Relaxed structures: P-62m TaN(10-10) on Cmcm Ta3N5(001)

4 cells of TaN(10-10) on 3 of Ta3N5(001), with [1-21-6] along [310]; the film is strained by +0.0% and −1.4% in the plane and +0.7% along its normal. The learned potential PET-MAD placed the film on the substrate, for up to three pairs of terminations. DFT then relaxed up to 6 Å on each side of the interface, with the rest of the substrate held and the rest of the film rigid, and the same atoms of each slab alone.

The interface (111 N and 81 Ta atoms), relaxed in r2SCAN+rVV10:
192
Lattice="5.811 5.1202 0 -5.811 5.1202 0 0 0 51.2" pbc="T T F"
N -1.94 2.02 6.7
N 1.934 2.02 6.7
N -0.003 7.14 6.7
Ta -0.003 1.461 6.966
Ta -1.94 6.581 6.966
Ta 1.934 6.581 6.966
N -1.939 4.817 7.423
N 1.935 4.817 7.423
N -0.002 9.937 7.423
Ta -1.938 3.241 8.526
Ta 1.936 3.241 8.526
Ta -0.001 8.361 8.526
N -0.001 2.507 8.635
N -1.938 7.627 8.635
N 1.936 7.627 8.635
N -1.935 4.658 10.034
N 1.939 4.658 10.034
N 0.002 9.778 10.034
N -1.938 1.987 10.437
N 1.937 1.987 10.437
N -0.001 7.107 10.437
Ta 0.002 1.381 10.635
Ta -1.935 6.501 10.635
Ta 1.939 6.501 10.635
Ta -1.937 3.752 11.847
Ta 1.937 3.752 11.847
Ta 0 8.872 11.847
N 0 3.158 11.987
N -1.937 8.278 11.987
N 1.937 8.278 11.987
N 0 0.482 12.455
N -1.937 5.602 12.455
N 1.937 5.602 12.455
Ta 0 2.016 13.799
N -1.937 2.694 13.799
N 1.937 2.694 13.799
Ta -1.937 7.136 13.799
Ta 1.937 7.136 13.799
N 0 7.814 13.799
N 0 0.482 15.143
N -1.937 5.602 15.143
N 1.937 5.602 15.143
N 0 3.158 15.61
N -1.937 8.278 15.61
N 1.937 8.278 15.61
Ta -1.937 3.752 15.75
Ta 1.937 3.752 15.75
Ta 0 8.872 15.75
Ta 0 1.369 16.983
Ta -1.937 6.489 16.983
Ta 1.937 6.489 16.983
N -1.937 1.963 17.123
N 1.937 1.963 17.123
N 0 7.083 17.123
N -1.937 4.639 17.591
N 1.937 4.639 17.591
N 0 9.759 17.591
N 0 2.426 18.935
Ta -1.937 3.104 18.935
Ta 1.937 3.104 18.935
N -1.937 7.547 18.935
N 1.937 7.547 18.935
Ta 0 8.224 18.935
N -1.937 4.639 20.279
N 1.937 4.639 20.279
N 0 9.759 20.279
N -1.937 1.963 20.746
N 1.937 1.963 20.746
N 0 7.083 20.746
Ta 0 1.369 20.886
Ta -1.937 6.489 20.886
Ta 1.937 6.489 20.886
Ta -1.937 3.752 22.119
Ta 1.937 3.752 22.119
Ta 0 8.872 22.119
N 0 3.158 22.259
N -1.937 8.278 22.259
N 1.937 8.278 22.259
N 0 0.482 22.727
N -1.937 5.602 22.727
N 1.937 5.602 22.727
Ta 0 2.016 24.071
N -1.937 2.694 24.071
N 1.937 2.694 24.071
Ta -1.937 7.136 24.071
Ta 1.937 7.136 24.071
N 0 7.814 24.071
N 0 0.482 25.415
N -1.937 5.602 25.415
N 1.937 5.602 25.415
N 0 3.158 25.882
N -1.937 8.278 25.882
N 1.937 8.278 25.882
Ta -1.937 3.752 26.022
Ta 1.937 3.752 26.022
Ta 0 8.872 26.022
Ta -1.918 6.503 27.235
Ta 1.919 6.504 27.229
Ta 0.003 1.32 27.285
N -1.94 1.965 27.374
N 1.944 1.964 27.365
N 0.001 7.081 27.384
N -1.866 4.66 27.889
N 1.866 4.661 27.88
N -0.003 9.734 27.906
Ta -1.931 3.093 29.134
Ta 1.942 3.097 29.131
N 0.006 2.361 29.158
N -1.978 7.477 29.174
N 1.98 7.492 29.168
Ta 0.005 8.06 29.31
N 0 6.516 30.557
N -2.566 4.483 30.7
N 2.558 4.5 30.655
N -1.802 2.116 30.919
N 1.819 2.125 30.915
N 0.022 9.393 30.929
Ta -2.056 6.304 30.975
Ta 2.045 6.309 30.954
Ta 0.013 1.216 31.113
Ta -1.562 3.607 32.42
Ta 1.638 3.608 32.416
Ta -1.32 8.934 32.58
Ta 1.43 8.946 32.58
N -4.365 5.747 32.789
N -1.375 5.664 32.751
N 1.458 5.656 32.755
N 4.457 5.736 32.793
Ta -2.865 6.285 34.128
Ta 0.044 6.28 34.132
Ta 2.951 6.285 34.123
Ta 0.046 1.182 34.199
N -1.434 2.774 34.343
N 1.524 2.775 34.345
N 1.481 7.88 34.349
N -1.39 7.88 34.354
N -4.302 5.298 35.419
N -1.411 5.293 35.39
N 1.501 5.293 35.39
N 4.391 5.298 35.419
Ta -2.864 3.736 35.629
Ta 0.045 3.742 35.619
Ta 2.954 3.737 35.628
Ta 0.045 8.862 35.642
N -1.407 3.196 37.141
N 1.498 3.196 37.141
N -1.409 8.307 37.146
N 1.5 8.306 37.146
Ta -4.306 6.297 37.168
Ta -1.408 6.288 37.156
Ta 1.499 6.287 37.156
Ta 4.398 6.297 37.168
Ta -2.86 3.722 38.652
Ta 0.046 3.722 38.652
Ta 2.951 3.722 38.652
Ta 0.046 8.842 38.652
N -4.312 5.284 38.928
N -1.407 5.284 38.928
N 1.499 5.284 38.928
N 4.404 5.284 38.928
N -1.407 2.724 39.889
N 1.499 2.724 39.889
N -1.407 7.844 39.889
N 1.499 7.844 39.889
Ta 0.046 1.161 40.175
Ta -2.859 6.281 40.175
Ta 0.046 6.281 40.175
Ta 2.952 6.281 40.175
Ta -1.406 3.714 41.661
Ta 1.5 3.714 41.661
N -4.31 5.744 41.695
N -1.405 5.744 41.695
N 1.501 5.744 41.695
N 4.406 5.744 41.695
Ta -1.406 8.834 41.661
Ta 1.5 8.834 41.661
Ta 0.048 1.221 43.197
Ta -2.857 6.341 43.197
Ta 0.048 6.341 43.197
Ta 2.954 6.341 43.197
N -1.405 2.789 43.536
N 1.501 2.789 43.536
N -1.405 7.91 43.536
N 1.501 7.91 43.536
Ta -2.859 3.955 44.483
Ta 0.047 3.955 44.483
Ta 2.953 3.955 44.483
N -4.308 5.404 44.498
N -1.402 5.404 44.498
N 1.503 5.404 44.498
N 4.409 5.404 44.498
Ta 0.047 9.075 44.483

The strained slab of P-62m TaN(10-10) alone (36 N and 36 Ta atoms), relaxed in r2SCAN+rVV10:
72
Lattice="5.811 5.1202 0 -5.811 5.1202 0 0 0 25.6" pbc="T T F"
Ta -4.079 3.896 6.895
Ta -1.173 3.896 6.895
Ta 1.732 3.896 6.895
Ta -1.173 9.016 6.895
N -4.079 5.805 6.981
N -1.173 5.805 6.981
N 1.732 5.805 6.981
N 4.638 5.805 6.981
Ta 0.28 1.259 8.358
Ta -2.626 6.38 8.358
Ta 0.28 6.38 8.358
Ta 3.185 6.38 8.358
N -1.173 2.879 8.627
N 1.732 2.879 8.627
N -1.173 7.999 8.627
N 1.732 7.999 8.627
N -4.079 5.409 9.664
N -1.173 5.409 9.664
N 1.732 5.409 9.664
N 4.638 5.409 9.664
Ta -2.626 3.849 9.908
Ta 0.28 3.849 9.908
Ta 3.185 3.849 9.908
Ta 0.28 8.969 9.908
Ta -1.173 1.279 11.419
N -1.173 3.301 11.413
N 1.732 3.301 11.413
Ta -4.079 6.4 11.419
Ta -1.173 6.4 11.419
Ta 1.732 6.4 11.419
N -1.173 8.421 11.413
N 1.732 8.421 11.413
Ta -2.626 3.839 12.916
Ta 0.279 3.839 12.916
Ta 3.185 3.839 12.916
Ta 0.279 8.959 12.916
N -4.079 5.401 13.191
N -1.173 5.401 13.191
N 1.732 5.401 13.191
N 4.638 5.401 13.191
N -1.173 2.841 14.153
N 1.732 2.841 14.153
N -1.173 7.961 14.153
N 1.732 7.961 14.153
Ta 0.28 1.278 14.438
Ta -2.626 6.399 14.438
Ta 0.28 6.399 14.438
Ta 3.185 6.399 14.438
Ta -4.078 3.831 15.924
Ta -1.172 3.831 15.924
Ta 1.733 3.831 15.924
Ta -1.172 8.951 15.924
N -4.077 5.862 15.959
N -1.171 5.862 15.959
N 1.734 5.862 15.959
N 4.64 5.862 15.959
Ta 0.282 1.338 17.461
Ta -2.624 6.458 17.461
Ta 0.282 6.458 17.461
Ta 3.187 6.458 17.461
N -1.171 2.907 17.799
N 1.734 2.907 17.799
N -1.171 8.027 17.799
N 1.734 8.027 17.799
Ta -2.625 4.073 18.747
Ta 0.28 4.073 18.747
Ta 3.186 4.073 18.747
Ta 0.28 9.193 18.747
N -4.074 5.521 18.761
N -1.169 5.521 18.761
N 1.737 5.521 18.761
N 4.642 5.521 18.761

The interface (111 N and 81 Ta atoms), relaxed in r2SCAN+rVV10:
192
Lattice="5.811 5.1202 0 -5.811 5.1202 0 0 0 51.2" pbc="T T F"
N -1.94 2.02 6.631
N 1.934 2.02 6.631
N -0.003 7.14 6.631
Ta -0.003 1.461 6.897
Ta -1.94 6.581 6.897
Ta 1.934 6.581 6.897
N -1.939 4.817 7.354
N 1.935 4.817 7.354
N -0.002 9.937 7.354
Ta -1.938 3.241 8.457
Ta 1.936 3.241 8.457
Ta -0.001 8.361 8.457
N -0.001 2.507 8.566
N -1.938 7.627 8.566
N 1.936 7.627 8.566
N -1.935 4.658 9.965
N 1.939 4.658 9.965
N 0.002 9.778 9.965
N -1.938 1.987 10.368
N 1.937 1.987 10.368
N -0.001 7.107 10.368
Ta 0.002 1.381 10.566
Ta -1.935 6.501 10.566
Ta 1.939 6.501 10.566
Ta -1.937 3.752 11.778
Ta 1.937 3.752 11.778
Ta 0 8.872 11.778
N 0 3.158 11.918
N -1.937 8.278 11.918
N 1.937 8.278 11.918
N 0 0.482 12.386
N -1.937 5.602 12.386
N 1.937 5.602 12.386
Ta 0 2.016 13.73
N -1.937 2.694 13.73
N 1.937 2.694 13.73
Ta -1.937 7.136 13.73
Ta 1.937 7.136 13.73
N 0 7.814 13.73
N 0 0.482 15.074
N -1.937 5.602 15.074
N 1.937 5.602 15.074
N 0 3.158 15.541
N -1.937 8.278 15.541
N 1.937 8.278 15.541
Ta -1.937 3.752 15.681
Ta 1.937 3.752 15.681
Ta 0 8.872 15.681
Ta 0 1.369 16.914
Ta -1.937 6.489 16.914
Ta 1.937 6.489 16.914
N -1.937 1.963 17.054
N 1.937 1.963 17.054
N 0 7.083 17.054
N -1.937 4.639 17.522
N 1.937 4.639 17.522
N 0 9.759 17.522
N 0 2.426 18.866
Ta -1.937 3.104 18.866
Ta 1.937 3.104 18.866
N -1.937 7.547 18.866
N 1.937 7.547 18.866
Ta 0 8.224 18.866
N -1.937 4.639 20.21
N 1.937 4.639 20.21
N 0 9.759 20.21
N -1.937 1.963 20.677
N 1.937 1.963 20.677
N 0 7.083 20.677
Ta 0 1.369 20.817
Ta -1.937 6.489 20.817
Ta 1.937 6.489 20.817
Ta -1.937 3.752 22.05
Ta 1.937 3.752 22.05
Ta 0 8.872 22.05
N 0 3.158 22.19
N -1.937 8.278 22.19
N 1.937 8.278 22.19
N 0 0.482 22.658
N -1.937 5.602 22.658
N 1.937 5.602 22.658
Ta 0 2.016 24.002
N -1.937 2.694 24.002
N 1.937 2.694 24.002
Ta -1.937 7.136 24.002
Ta 1.937 7.136 24.002
N 0 7.814 24.002
N 0 0.482 25.346
N -1.937 5.602 25.346
N 1.937 5.602 25.346
N 0 3.158 25.813
N -1.937 8.278 25.813
N 1.937 8.278 25.813
Ta -1.937 3.752 25.953
Ta 1.937 3.752 25.953
Ta 0 8.872 25.953
Ta 0.006 1.392 27.164
Ta -1.931 6.5 27.21
Ta 1.928 6.518 27.167
N -1.936 1.968 27.33
N 1.93 1.984 27.318
N 0.013 7.122 27.36
N -1.931 4.629 27.779
N 2.027 4.668 27.794
N -0.113 9.78 27.817
N 0.057 2.392 29.14
Ta -1.895 3.101 29.144
N -1.952 7.439 29.106
Ta 1.922 3.206 29.155
N 1.908 7.509 29.175
Ta 0.027 8.362 29.207
N -1.871 4.548 30.43
N 1.343 4.742 30.448
N -5.006 4.764 30.398
N -1.834 1.867 30.926
Ta 2.072 6.464 30.947
Ta 0.207 1.331 30.973
Ta -2.002 6.433 30.991
N 2.141 2.482 31.108
N -0.611 7.978 31.156
Ta -1.934 3.735 32.327
Ta 0.994 3.819 32.428
Ta 0.959 8.871 32.409
Ta 3.884 3.739 32.54
N -0.569 5.401 32.629
N -3.299 5.362 32.653
N 2.498 5.356 32.739
N 5.314 5.377 32.708
N -0.505 2.78 33.647
N 2.406 2.784 33.731
N -0.472 7.896 33.74
N 2.443 7.888 33.663
Ta 0.967 6.339 33.935
Ta 0.977 1.211 33.956
Ta -1.938 6.324 33.971
Ta 3.885 6.338 34.011
Ta -3.377 3.75 35.447
Ta -0.497 3.751 35.441
N -0.475 0.666 35.473
Ta 2.417 3.763 35.48
N -3.386 5.767 35.475
N -0.481 5.768 35.467
N 2.417 5.785 35.471
Ta -0.479 8.884 35.483
Ta 0.973 1.199 36.969
Ta -1.934 6.314 36.968
Ta 0.97 6.317 36.964
Ta 3.876 6.325 36.97
N -0.48 2.766 37.239
N 2.421 7.884 37.241
N 2.425 2.759 37.251
N -0.482 7.877 37.252
N -3.387 5.321 38.21
N -0.482 5.321 38.21
N 2.424 5.321 38.21
N 5.329 5.321 38.21
Ta -1.934 3.76 38.485
Ta 0.971 3.76 38.485
Ta 3.877 3.76 38.485
Ta 0.971 8.88 38.485
Ta -0.48 1.2 39.985
N -3.385 3.208 40.002
N -0.48 3.208 40.002
N 2.426 3.208 40.002
Ta -3.386 6.32 39.985
Ta -0.48 6.32 39.985
Ta 2.425 6.32 39.985
N -0.48 8.329 40.002
Ta -1.932 3.774 41.504
Ta 0.973 3.774 41.504
Ta 3.879 3.774 41.504
Ta 0.974 8.895 41.504
N -3.384 5.345 41.741
N -0.479 5.345 41.741
N 2.427 5.345 41.741
N 5.332 5.345 41.741
N -0.478 2.812 42.822
N 2.427 2.812 42.822
N -0.479 7.932 42.822
N 2.427 7.932 42.822
Ta 0.974 1.165 43.056
Ta -1.931 6.285 43.056
Ta 0.974 6.285 43.056
Ta 3.88 6.285 43.056
N -0.48 0.539 44.418
N -3.385 5.659 44.418
N -0.48 5.659 44.418
N 2.426 5.659 44.418
Ta -3.38 3.779 44.564
Ta -0.475 3.779 44.564
Ta 2.431 3.779 44.564
Ta -0.475 8.899 44.564

The strained slab of P-62m TaN(10-10) alone (36 N and 36 Ta atoms), relaxed in r2SCAN+rVV10:
72
Lattice="5.811 5.1202 0 -5.811 5.1202 0 0 0 25.6" pbc="T T F"
Ta -1.641 3.92 6.817
Ta 1.265 3.92 6.817
Ta 4.17 3.92 6.817
Ta 1.265 9.04 6.817
N -0.188 0.253 6.947
N -3.093 5.373 6.947
N -0.188 5.373 6.947
N 2.718 5.373 6.947
N -3.094 2.78 7.819
N -0.188 2.78 7.819
N 2.718 2.78 7.819
N -0.188 7.9 7.819
Ta 1.265 1.254 8.187
Ta -1.641 6.374 8.187
Ta 1.265 6.374 8.187
Ta 4.17 6.374 8.187
Ta -3.094 3.787 9.649
Ta -0.188 3.787 9.649
Ta 2.717 3.787 9.649
Ta -0.188 8.907 9.649
N -0.188 0.69 9.683
N -3.094 5.81 9.683
N -0.188 5.81 9.683
N 2.717 5.81 9.683
Ta 1.265 1.244 11.184
Ta -1.641 6.364 11.184
Ta 1.265 6.364 11.184
Ta 4.17 6.364 11.184
N -3.094 2.807 11.437
N -0.188 2.807 11.437
N 2.717 2.807 11.437
N -0.188 7.927 11.437
N -0.188 0.244 12.41
N -3.094 5.364 12.41
N -0.188 5.364 12.41
N 2.717 5.364 12.41
Ta -1.641 3.802 12.686
Ta 1.265 3.802 12.686
Ta 4.17 3.802 12.686
Ta 1.265 8.922 12.686
Ta -0.186 1.243 14.185
N -3.092 3.251 14.203
N -0.186 3.251 14.203
N 2.719 3.251 14.203
Ta -3.092 6.363 14.185
Ta -0.186 6.363 14.185
Ta 2.719 6.363 14.185
N -0.186 8.371 14.203
Ta -1.638 3.817 15.705
Ta 1.267 3.817 15.705
Ta 4.173 3.817 15.705
Ta 1.267 8.937 15.705
N -0.185 0.268 15.941
N -3.091 5.388 15.941
N -0.185 5.388 15.941
N 2.72 5.388 15.941
N -3.09 2.854 17.023
N -0.185 2.854 17.023
N 2.721 2.854 17.023
N -0.185 7.974 17.023
Ta 1.268 1.208 17.256
Ta -1.638 6.328 17.256
Ta 1.268 6.328 17.256
Ta 4.173 6.328 17.256
N -0.186 0.581 18.618
N -3.092 5.702 18.618
N -0.186 5.702 18.618
N 2.719 5.702 18.618
Ta -3.087 3.822 18.764
Ta -0.181 3.822 18.764
Ta 2.724 3.822 18.764
Ta -0.181 8.942 18.764

The interface (111 N and 81 Ta atoms), relaxed in r2SCAN+rVV10:
192
Lattice="5.811 5.1202 0 -5.811 5.1202 0 0 0 51.2" pbc="T T F"
N -1.94 2.02 6.512
N 1.934 2.02 6.512
N -0.003 7.14 6.512
Ta -0.003 1.461 6.778
Ta -1.94 6.581 6.778
Ta 1.934 6.581 6.778
N -1.939 4.817 7.235
N 1.935 4.817 7.235
N -0.002 9.937 7.235
Ta -1.938 3.241 8.338
Ta 1.936 3.241 8.338
Ta -0.001 8.361 8.338
N -0.001 2.507 8.447
N -1.938 7.627 8.447
N 1.936 7.627 8.447
N -1.935 4.658 9.846
N 1.939 4.658 9.846
N 0.002 9.778 9.846
N -1.938 1.987 10.249
N 1.937 1.987 10.249
N -0.001 7.107 10.249
Ta 0.002 1.381 10.447
Ta -1.935 6.501 10.447
Ta 1.939 6.501 10.447
Ta -1.937 3.752 11.659
Ta 1.937 3.752 11.659
Ta 0 8.872 11.659
N 0 3.158 11.799
N -1.937 8.278 11.799
N 1.937 8.278 11.799
N 0 0.482 12.267
N -1.937 5.602 12.267
N 1.937 5.602 12.267
Ta 0 2.016 13.611
N -1.937 2.694 13.611
N 1.937 2.694 13.611
Ta -1.937 7.136 13.611
Ta 1.937 7.136 13.611
N 0 7.814 13.611
N 0 0.482 14.955
N -1.937 5.602 14.955
N 1.937 5.602 14.955
N 0 3.158 15.422
N -1.937 8.278 15.422
N 1.937 8.278 15.422
Ta -1.937 3.752 15.562
Ta 1.937 3.752 15.562
Ta 0 8.872 15.562
Ta 0 1.369 16.795
Ta -1.937 6.489 16.795
Ta 1.937 6.489 16.795
N -1.937 1.963 16.935
N 1.937 1.963 16.935
N 0 7.083 16.935
N -1.937 4.639 17.403
N 1.937 4.639 17.403
N 0 9.759 17.403
N 0 2.426 18.747
Ta -1.937 3.104 18.747
Ta 1.937 3.104 18.747
N -1.937 7.547 18.747
N 1.937 7.547 18.747
Ta 0 8.224 18.747
N -1.937 4.639 20.091
N 1.937 4.639 20.091
N 0 9.759 20.091
N -1.937 1.963 20.558
N 1.937 1.963 20.558
N 0 7.083 20.558
Ta 0 1.369 20.698
Ta -1.937 6.489 20.698
Ta 1.937 6.489 20.698
Ta -1.937 3.752 21.931
Ta 1.937 3.752 21.931
Ta 0 8.872 21.931
N 0 3.158 22.071
N -1.937 8.278 22.071
N 1.937 8.278 22.071
N 0 0.482 22.539
N -1.937 5.602 22.539
N 1.937 5.602 22.539
Ta 0 2.016 23.883
N -1.937 2.694 23.883
N 1.937 2.694 23.883
Ta -1.937 7.136 23.883
Ta 1.937 7.136 23.883
N 0 7.814 23.883
N 0 0.482 25.227
N -1.937 5.602 25.227
N 1.937 5.602 25.227
N 0 3.158 25.694
N -1.937 8.278 25.694
N 1.937 8.278 25.694
Ta -1.937 3.752 25.834
Ta 1.937 3.752 25.834
Ta 0 8.872 25.834
Ta 0.004 1.354 27.046
Ta -1.937 6.483 27.039
Ta 1.932 6.474 27.046
N -1.937 1.956 27.107
N 1.944 1.974 27.128
N -0.007 7.094 27.128
N -1.937 4.639 27.691
N 1.944 4.653 27.76
N -0.007 9.773 27.76
N -0.006 2.501 28.928
Ta -1.937 3.024 28.935
N 1.943 7.62 28.928
Ta 1.937 2.948 29.029
N -1.937 7.5 28.972
Ta 0.001 8.068 29.029
N 3.874 6.278 29.904
N -3.915 6.255 29.987
N 0.041 6.254 29.985
Ta -0.048 0.939 30.48
Ta 1.986 6.059 30.48
N -1.939 4.239 30.655
Ta -1.936 6.217 30.655
N 2.192 4.091 30.824
N -0.254 9.211 30.824
N -0.38 2.077 32.092
N 2.319 7.197 32.092
N -3.239 7.136 32.227
N -0.633 7.136 32.227
Ta -1.935 3.483 32.424
Ta 3.875 3.565 32.378
Ta 1.074 3.44 32.464
Ta 0.865 8.56 32.463
Ta -0.483 1.008 33.855
N -3.413 4.038 33.875
N -0.459 4.038 33.876
N 2.439 4.11 33.903
Ta -3.369 6.08 33.881
Ta -0.502 6.08 33.882
Ta 2.423 6.128 33.855
N -0.499 9.23 33.903
Ta -1.936 3.531 35.403
Ta 0.976 3.543 35.403
Ta 3.875 3.557 35.405
Ta 0.964 8.664 35.403
N -0.481 1.971 35.66
N -3.38 7.095 35.66
N -0.491 7.095 35.66
N 2.42 7.091 35.66
N -3.39 4.54 36.63
N -0.481 4.54 36.63
N 2.423 4.545 36.64
N -0.483 9.665 36.64
Ta 0.97 0.981 36.902
Ta -1.936 6.101 36.901
Ta 0.97 6.101 36.902
Ta 3.875 6.1 36.906
N -0.483 1.511 38.405
Ta -3.388 3.538 38.405
Ta -0.483 3.538 38.405
Ta 2.423 3.538 38.405
N -3.388 6.631 38.405
N -0.483 6.631 38.405
N 2.423 6.631 38.405
Ta -0.483 8.658 38.405
Ta 0.97 0.965 39.925
Ta -1.936 6.085 39.925
Ta 0.97 6.085 39.925
Ta 3.876 6.085 39.925
N -3.388 4.519 40.174
N -0.482 4.519 40.174
N 2.424 4.519 40.174
N -0.482 9.639 40.174
N -0.482 1.944 41.2
N -3.388 7.064 41.2
N -0.482 7.064 41.2
N 2.423 7.064 41.2
Ta -1.934 3.524 41.407
Ta 0.972 3.524 41.407
Ta 3.877 3.524 41.407
Ta 0.972 8.645 41.407
N -3.384 4.076 42.911
N -0.479 4.076 42.911
N 2.427 4.076 42.911
N -0.479 9.196 42.911
Ta -0.482 0.968 43.012
Ta -3.387 6.088 43.012
Ta -0.482 6.088 43.012
Ta 2.424 6.088 43.012
Ta -1.931 3.339 44.292
Ta 0.975 3.339 44.292
Ta -1.931 8.459 44.292
Ta 0.975 8.459 44.292
N -0.478 2.044 44.691
N -3.383 7.165 44.691
N -0.478 7.165 44.691
N 2.428 7.165 44.691

The strained slab of P-62m TaN(10-10) alone (36 N and 36 Ta atoms), relaxed in r2SCAN+rVV10:
72
Lattice="5.811 5.1202 0 -5.811 5.1202 0 0 0 25.6" pbc="T T F"
N -0.482 2.195 6.422
N 2.423 2.195 6.424
N -0.483 7.316 6.421
N 2.423 7.316 6.42
Ta -1.935 3.362 6.945
Ta 0.97 3.364 6.946
Ta -1.936 8.483 6.945
Ta 0.97 8.481 6.944
Ta -0.483 0.983 8.156
Ta -3.388 6.103 8.156
Ta -0.482 6.103 8.155
Ta 2.423 6.103 8.155
N -3.388 4.102 8.359
N -0.482 4.102 8.36
N 2.423 4.102 8.36
N -0.483 9.222 8.359
Ta -1.935 3.512 9.816
Ta 0.97 3.512 9.816
Ta 3.876 3.512 9.816
Ta 0.97 8.632 9.815
N -0.483 1.907 9.999
N -3.388 7.028 9.999
N -0.483 7.028 9.998
N 2.423 7.028 9.998
N -3.388 4.508 11.039
N -0.483 4.508 11.04
N 2.423 4.508 11.04
N -0.483 9.628 11.04
Ta 0.97 0.942 11.282
Ta -1.935 6.062 11.282
Ta 0.97 6.062 11.282
Ta 3.876 6.062 11.282
N -0.483 1.476 12.796
Ta -3.388 3.503 12.797
Ta -0.483 3.503 12.797
Ta 2.423 3.503 12.797
N -3.388 6.596 12.796
N -0.483 6.596 12.796
N 2.423 6.596 12.796
Ta -0.482 8.623 12.797
Ta 0.97 0.93 14.317
Ta -1.935 6.05 14.317
Ta 0.97 6.05 14.317
Ta 3.876 6.05 14.317
N -3.387 4.484 14.566
N -0.482 4.484 14.566
N 2.424 4.484 14.566
N -0.482 9.604 14.566
N -0.482 1.909 15.591
N -3.388 7.029 15.591
N -0.482 7.029 15.591
N 2.423 7.029 15.591
Ta -1.933 3.49 15.799
Ta 0.972 3.49 15.799
Ta 3.877 3.49 15.799
Ta 0.972 8.61 15.799
N -3.384 4.041 17.302
N -0.479 4.041 17.302
N 2.427 4.041 17.302
N -0.479 9.161 17.302
Ta -0.482 0.933 17.404
Ta -3.387 6.053 17.404
Ta -0.482 6.053 17.404
Ta 2.424 6.053 17.404
Ta -1.931 3.304 18.683
Ta 0.975 3.304 18.683
Ta -1.931 8.424 18.683
Ta 0.975 8.424 18.683
N -0.478 2.01 19.082
N -3.383 7.13 19.082
N -0.477 7.13 19.082
N 2.428 7.13 19.082
